Relaxed surfaces of Ca2MgCu2 (P4/mbm)

Miller indices refer to the conventional cell with roughly a = 7.5 Å, c = 4.1 Å. A slab's termination, or an adsorbate's site, needn't be the most stable one. Unless it was free, the lattice is the bulk crystal's, which may come from another functional.

A (201) slab (16 Ca, 16 Cu and 8 Mg atoms), relaxed in r2SCAN+rVV10:
40
Lattice="7.4624 0 0 0 11.0769 0 0 0 24.5659" pbc="T T F"
Ca 5.015 3.777 7.676
Ca 6.179 9.315 7.676
Cu 6.414 1.131 7.815
Cu 4.779 6.669 7.815
Mg 3.74 0.59 8.331
Mg 7.454 6.129 8.331
Ca 1.249 2.979 8.491
Ca 2.482 8.518 8.491
Cu 0.891 0.009 8.762
Cu 2.84 5.547 8.762
Cu 6.566 4.148 10.184
Cu 4.627 9.686 10.184
Ca 6.179 1.168 10.591
Ca 5.015 6.707 10.591
Mg 3.706 3.529 10.755
Mg 0.025 9.068 10.755
Ca 2.387 0.422 11.359
Ca 1.345 5.96 11.359
Cu 0.877 3.018 11.451
Cu 2.854 8.557 11.451
Cu 4.608 1.54 13.115
Cu 6.585 7.078 13.115
Ca 6.118 4.136 13.207
Ca 5.076 9.675 13.207
Mg 7.438 1.028 13.811
Mg 3.756 6.567 13.811
Ca 2.447 3.389 13.975
Ca 1.284 8.928 13.975
Cu 2.835 0.41 14.382
Cu 0.896 5.949 14.382
Cu 4.622 4.549 15.804
Cu 6.572 10.088 15.804
Ca 4.98 1.579 16.075
Ca 6.213 7.117 16.075
Mg 0.009 3.968 16.235
Mg 3.722 9.506 16.235
Cu 2.683 3.427 16.751
Cu 1.048 8.966 16.751
Ca 1.283 0.781 16.89
Ca 2.448 6.319 16.89

A (211) slab (32 Ca, 32 Cu and 16 Mg atoms), relaxed in r2SCAN+rVV10:
80
Lattice="11.0769 0 0 -5.0274 15.9111 0 0 0 25.3659" pbc="T T F"
Mg 5.917 15.87 7.804
Ca 2.879 14.825 8.329
Ca 0.099 6.979 8.442
Ca -2.666 13.713 8.61
Ca 5.311 5.872 8.676
Cu 8.027 7.187 8.707
Cu -0.075 15.141 8.727
Ca 0.654 3.083 8.848
Cu 3.568 3.374 8.812
Ca 3.667 10.947 8.779
Cu 6.535 11.341 8.812
Mg 8.557 4.493 8.927
Mg 0.513 12.43 8.979
Cu 5.431 13.461 9.078
Cu 9.173 1.583 9.164
Ca -1.937 9.98 9.196
Ca 6.17 2.034 9.269
Cu 2.374 5.36 9.369
Cu 0.989 9.76 9.352
Mg 3.017 0.894 9.934
Mg 6.117 8.9 10.096
Cu 8.003 0.356 10.907
Ca 2.87 7.86 10.904
Cu 6.631 4.428 10.962
Cu -0.131 8.423 10.981
Cu -1.403 12.302 10.965
Ca 5.942 15.763 10.992
Mg 3.552 13.312 11.237
Mg 0.512 5.362 11.401
Ca 8.491 6.787 11.411
Ca 0.464 14.748 11.425
Ca 3.699 4.009 11.54
Ca 6.689 12.06 11.513
Cu -2.5 14.408 11.473
Cu 5.465 6.488 11.576
Cu 4.111 10.458 11.713
Cu 1.058 2.52 11.764
Ca 9.184 2.976 11.845
Ca 1.166 10.995 11.964
Mg -2.038 9.887 12.628
Mg 6.085 1.891 12.738
Ca 2.881 0.783 13.402
Ca 5.939 8.803 13.52
Cu 2.989 9.258 13.602
Cu -0.065 1.321 13.653
Cu -1.418 5.29 13.79
Ca 0.347 7.769 13.826
Ca -1.445 12.942 13.941
Cu 1.52 13.282 13.893
Ca 3.407 15.629 13.853
Ca 6.632 4.992 13.955
Mg 3.535 6.417 13.965
Mg -4.532 14.377 14.129
Cu 4.178 3.356 14.385
Cu 8.493 7.351 14.404
Ca 4.154 11.927 14.374
Cu 0.423 15.387 14.401
Ca 1.177 3.919 14.462
Cu 7.121 11.423 14.459
Mg 9.007 2.878 15.27
Mg 1.03 10.884 15.432
Cu 3.058 2.019 16.014
Cu 1.673 6.418 15.997
Ca -2.123 9.745 16.097
Ca 5.984 1.798 16.17
Cu 5.951 10.196 16.202
Cu 4.665 14.229 16.288
Mg 6.566 7.285 16.439
Mg -1.493 15.26 16.387
Ca 3.393 8.696 16.518
Cu 8.588 0.437 16.554
Ca 0.38 0.831 16.587
Cu 0.479 8.404 16.554
Cu -0.905 12.548 16.639
Cu 7.097 4.592 16.659
Ca -1.264 5.906 16.69
Ca 1.686 13.976 16.756
Ca 3.948 4.8 16.924
Ca -3.859 12.865 17.037
Mg 4.18 11.819 17.562

A (310) slab (20 Ca, 20 Cu and 10 Mg atoms), relaxed in r2SCAN+rVV10:
50
Lattice="4.093 0 0 0 23.5982 0 0 0 25.7291" pbc="T T F"
Ca 2.046 13.53 7.671
Cu 0 21.272 7.763
Ca 2.046 9.694 7.918
Ca 2.046 23.377 8.179
Cu 0 2.134 8.319
Mg 0 4.892 8.293
Mg 0 16.365 8.281
Ca 2.046 19.249 8.383
Cu 0 7.625 8.529
Cu 0 11.686 8.912
Cu 0 13.962 9.732
Cu 0 0.678 10.211
Ca 2.046 2.911 10.205
Ca 2.046 6.72 10.313
Mg 0 21.327 10.347
Cu 0 18.221 10.351
Mg 0 9.408 10.682
Ca 2.046 15.973 10.801
Ca 2.046 12.099 11.061
Cu 0 4.809 11.345
Ca 2.046 23.297 12.168
Ca 2.046 19.364 12.282
Cu 0 6.973 12.475
Cu 0 17.166 12.605
Mg 0 2.36 12.865
Mg 0 14.159 12.865
Cu 0 11.152 13.124
Cu 0 21.345 13.254
Ca 2.046 8.954 13.448
Ca 2.046 5.021 13.561
Cu 0 23.509 14.384
Ca 2.046 16.219 14.668
Ca 2.046 12.345 14.929
Mg 0 18.91 15.047
Mg 0 6.991 15.382
Cu 0 10.097 15.378
Ca 2.046 21.598 15.416
Ca 2.046 1.808 15.524
Cu 0 4.042 15.518
Cu 0 14.356 15.997
Cu 0 16.631 16.817
Cu 0 20.693 17.2
Ca 2.046 9.069 17.346
Cu 0 2.586 17.41
Mg 0 11.952 17.448
Mg 0 23.425 17.436
Ca 2.046 4.941 17.55
Ca 2.046 18.624 17.811
Cu 0 7.046 17.966
Ca 2.046 14.788 18.058

A (110) slab (12 Ca, 12 Cu and 6 Mg atoms), relaxed in r2SCAN+rVV10 with the first 12 atoms held:
30
Lattice="4.093 0 0 0 10.5534 0 0 0 30.2033" pbc="T T F"
Cu 0 7.915 12.14
Ca 2.046 2.638 12.787
Mg 0 0 13.56
Mg 0 5.277 13.56
Ca 2.046 7.915 14.332
Cu 0 2.638 14.979
Ca 2.046 0.773 16.198
Ca 2.046 4.504 16.198
Cu 0 6.696 16.198
Cu 0 9.134 16.198
Cu 0 2.638 17.417
Ca 2.046 7.915 18.063
Ca 2.046 7.915 7.526
Mg 0 5.383 8.496
Mg 0 10.447 8.496
Ca 2.046 2.638 9.004
Cu 0 7.915 9.634
Cu 0 1.427 10.832
Cu 0 3.849 10.832
Ca 2.046 6.063 10.966
Ca 2.046 9.767 10.966
Mg 0 5.327 18.867
Mg 0 10.503 18.867
Ca 2.046 2.638 19.527
Cu 0 7.915 20.254
Cu 0 1.443 21.147
Cu 0 3.834 21.147
Ca 2.046 6.007 21.589
Ca 2.046 9.823 21.589
Cu 0 7.915 22.598

A (211) slab (16 Ca, 16 Cu and 8 Mg atoms), relaxed in r2SCAN+rVV10 with the first 18 atoms held:
40
Lattice="8.5112 0 0 -3.9366 10.3538 0 0 0 24.5299" pbc="T T F"
Ca -3.764 10.299 10.933
Cu 5.33 7.331 10.993
Cu 2.059 4.64 11.091
Ca -0.838 5.486 11.311
Mg -0.665 8.908 11.39
Ca 3.444 1.977 11.468
Cu 0.548 2.823 11.688
Cu 5.787 0.132 11.787
Ca 2.434 7.518 11.847
Mg 4.575 4.975 12.683
Ca 6.715 2.433 13.519
Cu 3.362 9.818 13.579
Cu 0.09 7.127 13.678
Ca -2.806 7.974 13.898
Mg 1.303 1.042 13.976
Ca 1.476 4.464 14.055
Cu -1.421 5.311 14.275
Cu 3.819 2.62 14.373
Mg -3.858 10.228 7.775
Ca -1.793 7.778 8.409
Cu -1.052 4.88 8.631
Ca 1.189 2.983 8.716
Cu 4.079 2.099 8.753
Mg 1.34 6.39 8.93
Ca 1.443 9.859 8.878
Cu 2.487 0.305 9.094
Cu 3.786 7.99 9.195
Ca 4.435 5.028 9.267
Mg 6.581 2.488 9.976
Ca 0.472 10.031 14.46
Mg 2.604 7.404 15.289
Cu 5.481 2.138 16.058
Ca 4.728 4.94 16.118
Cu -2.07 9.67 16.073
Ca 7.581 0.085 16.523
Mg -0.63 3.567 16.46
Ca -0.52 7.059 16.638
Cu 5.015 7.844 16.61
Cu 1.71 5.018 16.749
Ca 2.587 2 16.976

A (110) slab (12 Ca, 12 Cu and 6 Mg atoms), relaxed in r2SCAN+rVV10:
30
Lattice="4.093 0 0 0 10.5534 0 0 0 30.8502" pbc="T T F"
Mg 0 10.416 7.727
Ca 2.046 2.653 8.316
Cu 0 8.114 9.034
Ca 2.046 6.077 9.983
Cu 0 1.443 10.054
Cu 0 3.847 10.226
Ca 2.046 9.774 10.257
Cu 0 7.857 11.401
Ca 2.046 2.642 12.002
Mg 0 5.289 12.713
Mg 0 10.546 12.833
Ca 2.046 7.888 13.571
Cu 0 2.631 14.202
Ca 2.046 0.779 15.425
Ca 2.046 4.499 15.425
Cu 0 6.667 15.425
Cu 0 9.111 15.425
Cu 0 2.631 16.648
Ca 2.046 7.888 17.279
Mg 0 10.546 18.017
Mg 0 5.289 18.138
Ca 2.046 2.642 18.849
Cu 0 7.857 19.45
Cu 0 3.847 20.624
Ca 2.046 9.774 20.593
Cu 0 1.443 20.796
Ca 2.046 6.077 20.868
Cu 0 8.114 21.816
Ca 2.046 2.653 22.534
Mg 0 10.416 23.123

A (311) slab (24 Ca, 24 Cu and 12 Mg atoms), relaxed in r2SCAN+rVV10 with the first 24 atoms held:
60
Lattice="8.5112 0 0 2.6063 13.0993 0 0 0 27.3641" pbc="T T F"
Cu 3.362 10.823 11.521
Mg 4.575 5.899 11.599
Mg 5.878 12.448 11.599
Cu 5.787 0.974 11.677
Cu 8.602 8.205 12.149
Ca 5.705 9.078 12.198
Ca 8.977 11.176 12.322
Ca 6.715 3.571 12.92
Ca 1.476 5.669 13.044
Cu 7.09 6.542 13.093
Cu 7.298 0.673 13.565
Mg 1.303 2.298 13.643
Mg 2.606 8.848 13.643
Cu 3.819 3.923 13.721
Cu 6.633 11.154 14.193
Ca 3.737 12.028 14.242
Ca 4.402 1.026 14.366
Ca 4.747 6.521 14.965
Ca 8.019 8.618 15.089
Cu 5.122 9.491 15.137
Cu 5.33 3.623 15.61
Mg 7.846 5.248 15.687
Mg 9.149 11.797 15.687
Cu 1.851 6.873 15.765
Mg 2.684 13.081 7.83
Ca 1.192 3.227 8.153
Cu 4.075 2.41 8.338
Ca 4.41 5.4 8.307
Ca 4.729 10.729 8.879
Ca 7.961 12.903 8.934
Cu 2.49 0.67 8.996
Mg 6.529 2.87 9.58
Cu 5.459 7.875 9.64
Cu 10.318 11.123 9.63
Mg 7.861 9.505 9.664
Ca 7.738 6.116 10.141
Cu 2.141 5.203 10.186
Ca 2.455 8.206 10.258
Ca 0.175 0.616 10.926
Ca 3.433 2.716 11.03
Cu 9.018 3.589 10.975
Ca 7.659 1.829 16.238
Cu 2.062 1.026 16.292
Ca 2.434 4.014 16.432
Ca 2.749 9.498 16.916
Ca 6.079 11.555 17.039
Cu 3.125 12.473 17.231
Cu 3.526 6.751 17.526
Mg 4.552 1.582 17.746
Mg 5.882 8.294 17.744
Cu 8.392 9.669 17.863
Cu 8.37 3.947 18.062
Ca 5.612 4.81 18.375
Ca 9.189 6.804 18.512
Cu 6.952 2.218 18.929
Ca 9.208 12.3 19.112
Ca 1.373 1.54 19.167
Cu 10.205 9.589 19.457
Cu 6.182 12.79 19.515
Mg 3.99 11.107 19.551

A (311) slab (24 Ca, 24 Cu and 12 Mg atoms), relaxed in r2SCAN+rVV10 with the first 22 atoms held:
60
Lattice="8.5112 0 0 2.6063 13.0993 0 0 0 26.8141" pbc="T T F"
Cu 5.122 9.491 11.127
Cu 5.33 3.623 11.599
Mg 7.846 5.248 11.677
Mg 9.149 11.797 11.677
Cu 1.851 6.873 11.754
Cu 2.059 1.004 12.227
Ca 7.674 1.878 12.275
Ca 2.434 3.975 12.399
Ca 2.779 9.47 12.998
Ca 6.05 11.567 13.122
Cu 3.154 12.441 13.171
Cu 3.362 6.572 13.643
Mg 4.575 1.648 13.721
Mg 5.878 8.197 13.721
Cu 8.394 9.822 13.799
Cu 8.602 3.954 14.271
Ca 5.705 4.827 14.32
Ca 8.977 6.924 14.444
Ca 9.322 12.419 15.043
Ca 1.476 1.417 15.166
Cu 7.09 2.291 15.215
Cu 9.905 9.522 15.687
Cu 3.554 10.894 7.813
Mg 5.766 12.581 7.842
Cu 5.516 0.868 7.918
Mg 4.644 5.889 7.911
Ca 5.782 9.109 8.195
Ca 9.062 11.253 8.259
Cu 8.653 8.235 8.406
Ca 6.684 3.513 8.911
Ca 1.431 5.672 9.032
Cu 7.066 6.53 9.096
Cu 7.314 0.7 9.545
Mg 2.653 8.833 9.512
Mg 1.379 2.158 9.631
Cu 3.785 3.916 9.692
Cu 6.674 11.152 10.175
Ca 3.711 11.998 10.336
Ca 4.442 1.033 10.458
Ca 4.741 6.521 11.004
Ca 8.021 8.636 11.098
Mg 2.562 4.584 15.778
Mg 3.864 11.168 15.809
Cu 6.435 12.826 15.863
Ca 3.739 7.753 16.297
Cu 6.697 6.92 16.41
Ca 6.995 9.931 16.515
Ca 4.726 2.326 17.11
Ca 7.958 4.349 17.247
Cu 5.065 5.322 17.195
Cu 8.102 12.646 17.602
Mg 7.911 0.955 17.727
Mg 9.19 7.536 17.704
Cu 1.741 2.538 17.781
Cu 4.428 9.826 18.168
Ca 10.174 10.673 18.485
Ca 5.208 12.694 18.543
Cu 3.025 8.058 18.997
Ca 2.801 5.076 19.055
Ca 5.963 7.444 19.182

A (001) slab (12 Ca, 12 Cu and 6 Mg atoms), relaxed in r2SCAN+rVV10 with the first 10 atoms held:
30
Lattice="7.4624 0 0 0 7.4624 0 0 0 25.2524" pbc="T T F"
Mg 0 0 11.603
Cu 4.593 0.862 11.603
Cu 0.862 2.869 11.603
Mg 3.731 3.731 11.603
Cu 6.601 4.593 11.603
Cu 2.869 6.601 11.603
Ca 2.412 1.319 13.649
Ca 6.143 2.412 13.649
Ca 1.319 5.05 13.649
Ca 5.05 6.143 13.649
Mg 0 0 7.495
Mg 3.731 3.731 7.495
Cu 4.601 0.87 7.594
Cu 0.87 2.861 7.594
Cu 6.592 4.601 7.594
Cu 2.861 6.592 7.594
Ca 2.423 1.308 9.541
Ca 6.154 2.423 9.541
Ca 1.308 5.04 9.541
Ca 5.04 6.154 9.541
Mg 0 0 15.662
Mg 3.731 3.731 15.662
Cu 4.591 0.86 15.757
Cu 0.86 2.871 15.757
Cu 6.603 4.591 15.757
Cu 2.871 6.603 15.757
Ca 2.387 1.344 17.65
Ca 6.118 2.387 17.65
Ca 1.344 5.075 17.65
Ca 5.075 6.118 17.65

A (210) slab (16 Ca, 16 Cu and 8 Mg atoms), relaxed in r2SCAN+rVV10 with the first 16 atoms held:
40
Lattice="4.093 0 0 0 16.6865 0 0 0 27.8804" pbc="T T F"
Ca 2.046 6.776 11.538
Cu 0 4.621 12.105
Cu 0 8.856 12.232
Mg 0 1.669 12.617
Cu 0 11.168 13.002
Cu 0 15.403 13.13
Ca 2.046 13.248 13.696
Ca 2.046 3.927 14.185
Mg 0 6.675 14.286
Ca 2.046 9.422 14.387
Ca 2.046 0.101 14.876
Cu 0 14.632 15.442
Cu 0 2.181 15.569
Mg 0 11.681 15.954
Cu 0 4.493 16.34
Cu 0 8.729 16.467
Ca 2.046 0.454 7.506
Ca 2.046 6.114 7.748
Mg 0 3.329 7.821
Ca 2.046 13.317 8.171
Cu 0 15.433 8.935
Cu 0 11.264 9.014
Mg 0 8.441 9.355
Cu 0 1.111 9.512
Cu 0 5.447 9.716
Ca 2.046 3.232 10.387
Ca 2.046 10.617 10.91
Mg 0 13.351 10.916
Ca 2.046 16.087 11.02
Ca 2.046 6.577 16.994
Ca 2.046 13.963 17.48
Mg 0 0.025 17.601
Ca 2.046 2.747 17.665
Ca 2.046 10.061 18.366
Cu 0 12.325 18.647
Cu 0 7.716 18.652
Mg 0 4.944 19.225
Cu 0 14.629 19.415
Cu 0 2.095 19.568
Ca 2.046 16.662 20.28

A (210) slab (32 Ca, 32 Cu and 16 Mg atoms), relaxed in r2SCAN+rVV10:
80
Lattice="4.093 0 0 0 33.3729 0 0 0 28.3692" pbc="T T F"
Mg 0 31.432 7.61
Cu 0 12.112 8.11
Cu 0 28.868 8.189
Cu 0 7.937 8.282
Cu 0 24.599 8.315
Ca 2.046 10.007 8.45
Ca 2.046 26.679 8.421
Ca 2.046 0.58 8.956
Ca 2.046 17.22 9.121
Ca 2.046 6.096 9.18
Ca 2.046 22.747 9.212
Mg 0 3.352 9.385
Mg 0 19.998 9.453
Ca 2.046 13.482 9.735
Ca 2.046 30.095 9.853
Cu 0 11.299 10.33
Cu 0 32.247 10.319
Cu 0 27.901 10.353
Cu 0 15.523 10.588
Mg 0 8.4 10.858
Mg 0 25.063 10.882
Cu 0 1.18 11.082
Cu 0 17.848 11.161
Cu 0 5.42 11.269
Cu 0 22.065 11.321
Ca 2.046 3.247 11.927
Ca 2.046 19.918 12.017
Ca 2.046 10.618 12.405
Ca 2.046 27.282 12.431
Mg 0 13.343 12.506
Mg 0 30.023 12.547
Ca 2.046 32.805 12.531
Ca 2.046 16.105 12.649
Ca 2.046 6.779 13.063
Ca 2.046 23.444 13.091
Cu 0 4.638 13.613
Cu 0 21.322 13.696
Cu 0 8.854 13.807
Cu 0 25.536 13.802
Mg 0 1.672 14.125
Mg 0 18.352 14.244
Cu 0 11.17 14.562
Cu 0 27.86 14.568
Cu 0 32.075 14.673
Cu 0 15.386 14.756
Ca 2.046 13.245 15.306
Ca 2.046 29.952 15.278
Ca 2.046 3.918 15.72
Ca 2.046 20.592 15.839
Mg 0 23.374 15.822
Mg 0 6.681 15.863
Ca 2.046 26.114 15.938
Ca 2.046 9.406 15.964
Ca 2.046 0.106 16.352
Ca 2.046 16.777 16.442
Cu 0 31.332 17.048
Cu 0 14.604 17.1
Cu 0 2.176 17.208
Cu 0 18.844 17.288
Mg 0 11.624 17.511
Mg 0 28.333 17.488
Cu 0 4.5 17.781
Cu 0 8.725 18.039
Cu 0 25.496 18.016
Cu 0 21.15 18.05
Ca 2.046 23.302 18.517
Ca 2.046 6.542 18.634
Mg 0 0.026 18.916
Mg 0 16.671 18.984
Ca 2.046 2.804 19.249
Ca 2.046 13.927 19.189
Ca 2.046 30.65 19.157
Ca 2.046 19.444 19.413
Ca 2.046 10.017 19.919
Ca 2.046 26.718 19.948
Cu 0 12.087 20.087
Cu 0 28.798 20.054
Cu 0 24.529 20.18
Cu 0 7.911 20.259
Mg 0 21.965 20.76

A (320) slab (24 Ca, 24 Cu and 12 Mg atoms), relaxed in r2SCAN+rVV10 with the first 22 atoms held:
60
Lattice="4.093 0 0 0 26.9061 0 0 0 27.0723" pbc="T T F"
Ca 2.046 4.38 11.284
Mg 0 19.662 11.649
Ca 2.046 8.038 12.015
Ca 2.046 0.669 12.444
Cu 0 10.188 12.445
Cu 0 16.797 12.524
Mg 0 24.836 12.684
Cu 0 5.97 12.844
Cu 0 12.578 12.923
Ca 2.046 22.098 12.925
Ca 2.046 14.728 13.353
Mg 0 3.105 13.719
Ca 2.046 18.387 14.085
Ca 2.046 11.017 14.514
Cu 0 20.537 14.515
Cu 0 0.239 14.594
Mg 0 8.279 14.754
Cu 0 16.319 14.914
Ca 2.046 5.54 14.994
Cu 0 22.927 14.993
Ca 2.046 25.077 15.423
Mg 0 13.453 15.789
Mg 0 25.603 7.665
Ca 2.046 14.164 7.95
Ca 2.046 6.941 8.321
Cu 0 23.082 8.496
Cu 0 16.275 8.56
Ca 2.046 1.359 8.733
Mg 0 4.224 8.74
Cu 0 12.189 8.948
Ca 2.046 20.869 9.031
Cu 0 18.635 9.064
Mg 0 9.428 9.649
Ca 2.046 24.507 10.012
Cu 0 26.723 10.292
Cu 0 6.511 10.366
Ca 2.046 17.173 10.419
Mg 0 14.453 10.629
Cu 0 2.215 10.725
Cu 0 22.384 10.755
Ca 2.046 11.763 10.919
Ca 2.046 1.81 16.121
Ca 2.046 21.354 16.518
Cu 0 3.982 16.705
Cu 0 10.661 16.668
Mg 0 18.671 16.801
Cu 0 6.377 16.966
Ca 2.046 15.951 17.012
Cu 0 26.602 17.074
Ca 2.046 8.565 17.557
Mg 0 23.691 17.793
Ca 2.046 12.264 18.348
Cu 0 14.497 18.366
Cu 0 20.939 18.49
Ca 2.046 4.857 18.619
Mg 0 1.996 18.683
Cu 0 16.857 18.87
Cu 0 10.195 18.975
Ca 2.046 26.181 19.118
Ca 2.046 18.97 19.484
